Relaxed crystal structures

La2Bi2O7 (Fd-3m), relaxed in r2SCAN:
{"group": "Fd-3m", "origin": 2, "cell": {"a": 11.173}, "sites": [["La", "16c", 0, 0, 0], ["Bi", "16d", 0.5, 0.5, 0.5], ["O", "8a", 0.125, 0.125, 0.125], ["O", "48f", 0.4087, 0.125, 0.125]]}

Ni2TiO4 (Fd-3m), relaxed in r2SCAN:
{"group": "Fd-3m", "origin": 2, "cell": {"a": 8.32}, "sites": [["Ni", "16c", 0, 0, 0], ["Ti", "8b", 0.375, 0.375, 0.375], ["O", "32e", 0.2474, 0.2474, 0.2474]]}

FeCo (Pm-3m), relaxed in revTPSS:
{"group": "Pm-3m", "cell": {"a": 2.805}, "sites": [["Fe", "1a", 0, 0, 0], ["Co", "1b", 0.5, 0.5, 0.5]]}

Y6Fe23 (Fm-3m), relaxed in r2SCAN:
{"group": "Fm-3m", "cell": {"a": 12.1}, "sites": [["Y", "24e", 0.2901, 0, 0], ["Fe", "4a", 0, 0, 0], ["Fe", "24d", 0, 0.25, 0.25], ["Fe", "32f", 0.1229, 0.1229, 0.1229], ["Fe", "32f", 0.3237, 0.3237, 0.3237]]}

MnFe3Si4 (R3), relaxed in r2SCAN:
{"group": "R3", "cell": {"a": 6.283, "c": 7.803}, "sites": [["Mn", "3a", 0, 0, 0], ["Fe", "9b", 0.0187, 0.7546, 0.4805], ["Si", "3a", 0, 0, 0.6992], ["Si", "9b", 0.1018, 0.4006, 0.9156]]}
